Relaxed surfaces of AlPO4 (Imma)

Miller indices refer to the conventional cell with roughly a = 6.0 Å, b = 5.8 Å, c = 6.2 Å. A slab's termination, or an adsorbate's site, needn't be the most stable one. Unless it was free, the lattice is the bulk crystal's, which may come from another functional.

A (101) slab (6 Al, 24 O and 6 P atoms), relaxed in r2SCAN:
36
Lattice="5.2032 0 0 -2.0582 4.7788 0 0 0 26.4184" pbc="T T F"
O 4.509 0.708 7.327
O 0.648 2.747 7.327
O 3.382 2.911 7.841
Al 1.902 3.885 7.757
O 1.998 0.398 7.956
P -0.542 2.069 8.011
P 2.161 0.29 9.401
O -0.318 1.922 9.554
O 1.437 4.191 9.56
O 2.237 1.655 10.198
O -1.121 4.459 10.198
Al 2.641 3.398 10.838
Al 0.53 1.364 11.165
O 4.301 0.286 11.836
O 0.953 3.105 11.836
O 3.507 2.829 12.344
O 1.778 0.542 12.411
P 0.967 4.5 12.587
P 3.737 2.677 13.831
O -0.219 1.856 14.007
O 1.198 4.348 14.074
O 2.462 2.112 14.582
O -1.451 4.072 14.582
Al 1.03 1.034 15.253
Al 2.063 3.778 15.581
O 4.525 0.743 16.221
O 0.622 2.718 16.221
O 1.878 0.476 16.864
O 3.267 2.986 16.858
P -0.602 2.108 17.017
P 2.102 0.329 18.407
O -0.438 2 18.462
O 1.323 4.266 18.577
Al 2.802 3.292 18.662
O 2.254 1.69 19.092
O -1.146 4.43 19.092
